Relaxed point defects in BeSiAs2 (Pmc21)

Each is one defect in a periodic cell, named by the atoms that it adds and removes. Nearby atoms may have rearranged, and its site needn't be the most stable one. Unless it was free, the lattice is the bulk crystal's, which may come from another functional.

One As vacancy (As23Be12Si12, charge -3), loosely relaxed in r2SCAN:
47
Lattice="3.7472 -6.503 6.2075 3.7472 -6.503 -6.2075 7.4944 6.503 0" pbc="T T T"
Si 3.488 -4.563 -3.944
As 7.441 -4.197 -3.903
As 5.663 -7.721 -3.81
As 5.55 -1.247 -3.789
As 9.528 -0.741 -3.805
Si 5.492 -5.449 -3.117
Si 9.296 -5.436 -3.092
Be 3.624 -2.378 -3.082
Be 11.196 -2.086 -3.112
Be 7.589 -1.955 -3.099
As 9.328 1.137 -0.868
As 7.495 -8.816 -0.791
As 13.024 -5.351 -0.76
As 3.738 -2.324 -0.806
As 11.204 -2.254 -0.824
As 7.518 -2.229 -0.824
As 7.487 4.208 -0.834
As 5.579 -5.368 -0.713
As 9.311 -5.358 -0.707
As 5.579 1.157 -0.733
Be 7.414 -10.968 0.036
Si 5.603 -7.609 0.01
Si 9.353 -7.601 0.048
Be 3.654 -4.46 0.045
Be 7.438 -4.362 0.018
Si 1.87 -1.122 0.017
Si 5.61 -1.084 -0.008
Si 9.371 -0.961 0.034
Be 3.705 2.124 0.031
Be 7.51 2.08 0.017
Si 13.152 -7.56 0.069
Be 11.155 -4.345 0.074
As 3.699 -4.303 2.299
As 7.404 -4.29 2.298
As 11.226 -4.332 2.31
As 7.41 2.267 2.281
As 5.579 -7.752 2.385
As 5.605 -1.182 2.384
As 9.341 -1.213 2.395
Si 5.557 -5.51 3.125
Si 9.353 -5.422 3.071
Be 3.755 -2.201 3.139
Be 7.471 -2.164 3.14
Be 11.178 -2.234 3.099
Si 9.281 1.036 3.1
As 7.496 -2.26 5.412
As 5.572 -5.376 5.502

One As vacancy (As23Be12Si12, charge +1), loosely relaxed in r2SCAN:
47
Lattice="3.7472 -6.503 6.2075 3.7472 -6.503 -6.2075 7.4944 6.503 0" pbc="T T T"
As 3.767 -4.258 -3.969
As 7.502 -4.308 -3.97
As 9.372 -1.123 -3.869
As 5.626 -7.684 -3.831
Si 5.616 -5.453 -3.097
Si 9.377 -5.467 -3.089
Be 11.233 -2.155 -3.119
Si 9.354 1.099 -3.105
Be 3.528 -2.269 -3.004
Be 7.739 -2.303 -3.012
As 11.254 -2.233 -0.856
As 5.621 1.131 -0.852
As 7.546 -8.697 -0.753
As 13.116 -5.307 -0.757
As 3.766 -2.233 -0.801
As 7.495 -2.227 -0.808
As 7.501 4.253 -0.842
As 5.62 -5.312 -0.726
As 9.371 -5.275 -0.719
As 9.378 1.196 -0.732
Be 3.763 2.132 -0.07
Be 7.471 2.126 -0.063
Be 7.493 -10.836 -0.028
Si 5.621 -7.55 -0.023
Si 13.134 -7.542 -0.031
Be 3.753 -4.343 0.014
Be 7.483 -4.334 0
Be 11.263 -4.326 -0.019
Si 1.871 -1.044 -0.006
Si 5.631 -1.026 0.01
Si 9.391 -1.038 -0.014
Si 9.376 -7.44 0.183
As 11.22 -4.282 2.238
As 7.451 2.231 2.239
As 5.601 -7.657 2.346
As 7.504 -4.287 2.27
As 3.732 -4.225 2.291
As 5.628 -1.189 2.378
As 9.362 -1.164 2.363
Si 9.371 -5.653 2.892
Si 5.607 -5.422 3.099
Be 11.215 -2.154 3.109
Be 3.761 -2.11 3.14
Be 7.505 -2.136 3.127
Si 9.349 1.075 3.082
As 5.612 -5.32 5.47
As 7.464 -2.202 5.457

One As vacancy (As23Be12Si12, charge -1), loosely relaxed in r2SCAN:
47
Lattice="3.7472 -6.503 6.2075 3.7472 -6.503 -6.2075 7.4944 6.503 0" pbc="T T T"
As 3.777 -4.169 -3.966
As 7.452 -4.196 -3.952
As 5.612 -7.648 -3.861
As 9.341 -1.111 -3.872
Si 5.606 -5.414 -3.113
Si 9.354 -5.416 -3.086
Be 3.754 -2.076 -3.06
Be 11.221 -2.137 -3.105
Si 9.348 1.139 -3.139
Be 7.519 -2.101 -3.048
As 7.525 -8.74 -0.875
As 11.248 -2.259 -0.835
As 3.787 -2.204 -0.826
As 7.48 -2.228 -0.804
As 9.371 1.206 -0.757
As 7.511 4.263 -0.845
As 9.361 -5.397 -0.731
As 5.621 -5.327 -0.739
As 13.106 -5.323 -0.736
As 5.623 1.226 -0.702
Si 13.098 -7.573 -0.055
Be 7.482 -10.829 -0.036
Si 5.654 -7.584 -0.044
Be 7.516 -4.391 0.008
Be 11.203 -4.386 0.008
Be 3.753 -4.346 -0.015
Si 1.877 -1.026 -0.03
Si 5.637 -0.983 0.047
Si 9.389 -1.033 -0.03
Be 3.748 2.179 -0.008
Be 7.498 2.162 0.014
Si 9.393 -7.627 0.242
As 3.74 -4.246 2.245
As 5.644 -7.671 2.341
As 7.585 -4.366 2.276
As 11.124 -4.354 2.286
As 9.375 -1.157 2.346
As 7.492 2.264 2.266
As 5.632 -1.164 2.386
Si 5.635 -5.417 3.068
Be 7.53 -2.202 3.075
Be 11.231 -2.202 3.085
Be 3.739 -2.13 3.088
Si 9.36 1.074 3.099
Si 9.35 -5.88 3.16
As 7.49 -2.241 5.327
As 5.617 -5.302 5.448

One Be vacancy (As24Be11Si12, charge -2), loosely relaxed in r2SCAN:
47
Lattice="3.7472 -6.503 6.2075 3.7472 -6.503 -6.2075 7.4944 6.503 0" pbc="T T T"
As 3.734 -4.297 -4.018
As 7.461 -4.266 -3.944
As 5.633 -7.67 -3.842
As 9.368 -1.162 -3.85
Si 5.564 -5.43 -3.088
Si 9.34 -5.438 -3.106
Be 3.752 -2.204 -3.108
Be 7.498 -2.142 -3.123
Be 11.245 -2.143 -3.122
Si 9.4 1.074 -3.093
As 7.516 -8.821 -0.793
As 3.76 -2.256 -0.828
As 7.512 -2.237 -0.84
As 11.273 -2.236 -0.838
As 7.507 4.274 -0.825
As 5.611 -5.32 -0.714
As 9.374 -5.309 -0.733
As 13.206 -5.283 -0.713
As 5.606 1.18 -0.735
As 9.356 1.174 -0.714
Si 5.687 -7.565 -0.017
Si 9.341 -7.563 -0.037
Si 13.106 -7.507 -0.032
Be 3.738 -4.356 0.028
Be 7.49 -4.35 -0.001
Be 11.276 -4.376 -0.023
Si 5.628 -1.059 -0.005
Si 9.392 -1.06 0.005
Si 1.897 -0.995 -0.024
Be 3.693 2.114 -0.023
Be 7.48 2.159 0.004
As 3.732 -4.274 2.28
As 7.482 -4.27 2.266
As 11.244 -4.271 2.269
As 7.474 2.236 2.267
As 5.636 -7.691 2.365
As 9.359 -7.682 2.355
As 5.624 -1.18 2.374
As 9.373 -1.186 2.372
Si 9.363 -5.451 3.095
Be 3.745 -2.151 3.138
Be 7.502 -2.161 3.109
Be 11.253 -2.154 3.105
Si 5.617 -5.467 3.151
Si 9.342 1.045 3.151
As 7.497 -2.252 5.38
As 5.503 -5.276 5.495

One Si vacancy (As24Be12Si11, charge -4), loosely relaxed in r2SCAN:
47
Lattice="3.7472 -6.503 6.2075 3.7472 -6.503 -6.2075 7.4944 6.503 0" pbc="T T T"
As 3.736 -4.232 -3.942
As 7.481 -4.227 -3.946
As 9.354 -1.194 -3.857
As 5.632 -7.665 -3.833
Si 5.618 -5.419 -3.104
Be 3.817 -2.092 -3.087
Be 7.419 -2.1 -3.082
Be 11.242 -2.142 -3.099
Si 9.356 1.049 -3.137
Si 9.345 -5.396 -2.993
As 7.602 -8.691 -0.787
As 7.498 -2.269 -0.817
As 3.768 -2.23 -0.818
As 11.249 -2.246 -0.82
As 7.52 4.273 -0.826
As 9.368 -5.495 -0.705
As 13.101 -5.361 -0.716
As 5.634 -5.344 -0.726
As 5.602 1.213 -0.71
As 9.362 1.161 -0.747
Si 5.71 -7.639 -0.065
Si 13.033 -7.644 -0.066
Be 7.449 -10.802 -0.049
Be 3.754 -4.364 -0.008
Be 7.57 -4.396 -0.031
Be 11.159 -4.389 -0.045
Si 9.368 -1.084 -0.003
Si 1.891 -1.039 -0.002
Si 5.648 -1.026 0.029
Be 3.752 2.242 -0.026
Be 7.494 2.158 0.002
As 9.366 -7.658 2.239
As 3.738 -4.259 2.266
As 7.506 -4.274 2.268
As 11.203 -4.286 2.268
As 7.491 2.245 2.265
As 5.636 -7.693 2.35
As 9.368 -1.182 2.379
As 5.627 -1.139 2.393
Si 9.349 -5.564 3.125
Si 5.626 -5.454 3.088
Be 11.258 -2.164 3.103
Si 9.357 1.059 3.121
Be 7.504 -2.171 3.173
Be 3.744 -2.148 3.175
As 7.387 -2.161 5.418
As 5.619 -5.3 5.474

One interstitial Be atom (As24Be13Si12, charge +2), loosely relaxed in r2SCAN:
49
Lattice="3.7472 -6.503 6.2075 3.7472 -6.503 -6.2075 7.4944 6.503 0" pbc="T T T"
As 3.741 -4.257 -3.955
As 7.445 -4.225 -3.978
As 5.654 -7.675 -3.864
As 9.37 -1.185 -3.862
Si 5.6 -5.443 -3.117
Si 9.25 -5.393 -3.051
Be 3.749 -2.15 -3.133
Be 7.491 -2.127 -3.125
Be 11.261 -2.077 -3.11
Si 9.366 1.059 -3.143
As 3.744 -2.266 -0.869
As 7.505 -2.254 -0.859
As 11.287 -2.267 -0.864
As 7.517 -8.754 -0.83
As 5.62 -5.33 -0.754
As 5.603 1.187 -0.771
As 9.381 1.176 -0.776
As 7.514 4.241 -0.822
As 9.354 -5.321 -0.71
As 13.13 -5.328 -0.704
Si 5.607 -1.054 -0.109
Si 9.406 -1.063 -0.108
Be 7.494 2.102 -0.058
Be 7.511 -10.858 0
Si 5.644 -7.555 -0.021
Si 9.381 -7.564 -0.012
Si 13.132 -7.575 -0.019
Be 3.752 -4.365 -0.032
Be 7.472 -4.352 -0.014
Be 11.24 -4.359 -0.021
Si 1.896 -1.056 -0.025
Be 3.733 2.144 -0.03
Be 7.505 -0.047 2.078
As 7.479 -4.26 2.236
As 11.228 -4.273 2.237
As 3.782 -4.238 2.227
As 5.618 -7.679 2.349
As 9.42 -1.153 2.32
As 5.598 -1.144 2.317
As 7.491 2.197 2.26
As 9.364 -7.675 2.352
Si 5.624 -5.455 3.097
Si 9.354 -5.442 3.07
Be 3.715 -2.185 3.142
Be 7.505 -2.195 3.119
Be 11.307 -2.215 3.133
Si 9.47 1.101 3.164
As 7.507 -2.244 5.365
As 5.615 -5.331 5.458

As in place of one Be atom (As25Be11Si12, charge +3), loosely relaxed in r2SCAN:
48
Lattice="3.7472 -6.503 6.2075 3.7472 -6.503 -6.2075 7.4944 6.503 0" pbc="T T T"
As 7.498 -4.247 -3.916
As 5.607 -7.707 -3.825
As 3.73 -4.247 -3.762
As 5.646 -1.169 -3.818
As 9.373 -1.205 -3.817
Si 5.68 -5.488 -3.105
Si 9.368 -5.458 -3.116
Be 7.495 -2.152 -3.077
Be 11.241 -2.164 -3.091
Be 3.756 -2.063 -3.114
Si 9.277 1.012 -3.089
As 7.506 -8.577 -0.895
As 7.498 4.244 -0.852
As 12.935 -5.402 -0.783
As 3.772 -2.261 -0.846
As 7.5 -2.246 -0.833
As 11.229 -2.24 -0.844
As 5.631 -5.318 -0.739
As 9.368 -5.321 -0.745
As 5.599 1.165 -0.735
As 9.35 1.173 -0.728
As 7.495 -10.859 -0.006
Si 13.138 -7.63 0.04
Si 5.548 -7.538 0.027
Si 9.453 -7.522 0.047
Be 3.729 -4.37 -0.01
Be 7.502 -4.336 0.004
Si 1.874 -1.148 0.027
Si 5.639 -1.061 0.002
Si 9.357 -1.062 -0.002
Be 7.471 2.145 -0.001
Be 11.185 -4.285 0.06
Be 3.799 2.211 0.059
As 3.731 -4.26 2.277
As 7.491 -4.247 2.261
As 11.211 -4.244 2.291
As 7.471 2.251 2.258
As 5.605 -7.69 2.374
As 5.633 -1.179 2.365
As 9.367 -1.199 2.362
Si 5.622 -5.445 3.023
Be 3.762 -2.155 3.032
Si 9.341 1.039 3.017
Si 9.343 -5.439 3.109
Be 7.493 -2.146 3.092
Be 11.233 -2.14 3.107
As 5.795 -5.417 5.428
As 7.507 -2.239 5.354

As in place of one Be atom (As25Be11Si12, charge +1), loosely relaxed in r2SCAN:
48
Lattice="3.7472 -6.503 6.2075 3.7472 -6.503 -6.2075 7.4944 6.503 0" pbc="T T T"
As 7.482 -4.261 -3.918
As 5.605 -7.682 -3.835
As 5.63 -1.166 -3.829
As 9.373 -1.189 -3.833
As 3.746 -4.237 -3.703
Si 5.648 -5.469 -3.058
Si 9.357 -5.446 -3.101
Be 11.242 -2.16 -3.096
Be 3.758 -2.083 -3.063
Be 7.497 -2.149 -3.099
Si 9.326 1.034 -3.07
As 7.529 -8.441 -0.969
As 7.494 4.239 -0.852
As 12.84 -5.482 -0.827
As 3.766 -2.261 -0.809
As 7.503 -2.255 -0.846
As 11.253 -2.243 -0.842
As 5.593 -5.309 -0.697
As 9.351 -5.282 -0.733
As 5.64 1.173 -0.736
As 9.36 1.158 -0.705
As 7.477 -10.833 -0.041
Si 13.11 -7.637 0.004
Si 5.597 -7.53 0.017
Si 9.425 -7.499 0.019
Be 3.726 -4.362 0.019
Be 7.469 -4.351 0.002
Be 11.18 -4.299 0.033
Si 1.869 -1.118 0.01
Si 5.649 -1.057 -0.001
Si 9.368 -1.078 -0.01
Be 7.494 2.138 -0.003
Be 3.802 2.154 0.045
As 3.726 -4.273 2.304
As 7.49 -4.252 2.259
As 11.235 -4.255 2.28
As 7.471 2.248 2.253
As 5.625 -7.698 2.372
As 5.641 -1.171 2.364
As 9.368 -1.209 2.355
Be 3.756 -2.124 3.016
Si 9.316 1.018 3.049
Si 5.637 -5.464 3.052
Si 9.357 -5.436 3.107
Be 7.496 -2.157 3.111
Be 11.24 -2.15 3.105
As 5.85 -5.447 5.391
As 7.487 -2.283 5.377

Be in place of one Si atom (As24Be13Si11, charge -2), relaxed in r2SCAN:
48
Lattice="3.7472 -6.503 6.2075 3.7472 -6.503 -6.2075 7.4944 6.503 0" pbc="T T T"
As 7.493 -4.25 -3.935
As 3.734 -4.247 -3.938
As 5.631 -7.677 -3.831
As 9.364 -1.186 -3.843
Si 5.615 -5.434 -3.105
Be 3.795 -2.117 -3.097
Be 7.455 -2.121 -3.094
Be 11.243 -2.148 -3.101
Si 9.354 1.053 -3.117
Si 9.35 -5.444 -3.036
As 7.585 -8.702 -0.8
As 7.504 -2.252 -0.826
As 3.76 -2.241 -0.827
As 11.262 -2.244 -0.827
As 7.503 4.267 -0.826
As 9.365 -5.426 -0.699
As 5.627 -5.332 -0.727
As 13.109 -5.336 -0.723
As 5.608 1.182 -0.733
As 9.363 1.171 -0.734
Be 7.473 -10.813 -0.027
Si 5.684 -7.595 -0.029
Be 9.374 -7.554 0.007
Si 13.068 -7.594 -0.028
Be 3.748 -4.359 0.001
Be 7.535 -4.373 -0.016
Be 11.194 -4.374 -0.027
Si 9.38 -1.07 0
Si 1.884 -1.047 0.001
Si 5.638 -1.047 0.015
Be 7.485 2.148 0.001
Be 3.752 2.2 -0.016
As 9.372 -7.681 2.281
As 3.735 -4.26 2.274
As 7.499 -4.268 2.271
As 11.218 -4.268 2.265
As 7.476 2.234 2.273
As 5.635 -7.687 2.364
As 5.629 -1.172 2.382
As 9.367 -1.185 2.378
Si 5.62 -5.45 3.098
Si 9.359 -5.515 3.099
Be 11.253 -2.155 3.105
Si 9.355 1.054 3.113
Be 3.75 -2.153 3.154
Be 7.502 -2.168 3.156
As 7.423 -2.195 5.408
As 5.617 -5.312 5.477

Si in place of one Be atom (As24Be11Si13, charge +2), loosely relaxed in r2SCAN:
48
Lattice="3.7472 -6.503 6.2075 3.7472 -6.503 -6.2075 7.4944 6.503 0" pbc="T T T"
As 7.493 -4.253 -3.924
As 5.613 -7.699 -3.827
As 3.731 -4.254 -3.844
As 5.639 -1.172 -3.822
As 9.372 -1.199 -3.82
Si 5.658 -5.475 -3.104
Si 9.364 -5.456 -3.107
Be 7.495 -2.154 -3.083
Be 11.243 -2.159 -3.091
Be 3.754 -2.091 -3.109
Si 9.303 1.025 -3.096
As 7.51 -8.649 -0.87
As 13.015 -5.375 -0.763
As 3.764 -2.247 -0.845
As 7.499 -2.245 -0.83
As 11.237 -2.246 -0.837
As 7.503 4.246 -0.843
As 5.622 -5.324 -0.736
As 9.36 -5.32 -0.736
As 5.609 1.173 -0.731
As 9.356 1.175 -0.733
Si 7.488 -10.851 -0.005
Si 13.135 -7.614 0.031
Si 5.575 -7.546 0.019
Si 9.431 -7.532 0.034
Be 3.734 -4.359 -0.016
Be 7.49 -4.346 0.004
Be 11.2 -4.317 0.036
Si 1.876 -1.118 0.02
Si 5.633 -1.056 0.002
Si 9.365 -1.059 -0.002
Be 7.48 2.141 0.001
Be 3.778 2.184 0.036
As 3.73 -4.257 2.264
As 7.484 -4.252 2.268
As 11.217 -4.251 2.282
As 7.476 2.247 2.266
As 5.611 -7.685 2.375
As 5.629 -1.179 2.369
As 9.369 -1.191 2.366
Si 5.609 -5.441 3.047
Si 9.35 1.048 3.042
Si 9.347 -5.442 3.11
Be 3.759 -2.155 3.055
Be 7.494 -2.145 3.098
Be 11.238 -2.144 3.107
As 5.708 -5.377 5.447
As 7.507 -2.243 5.363
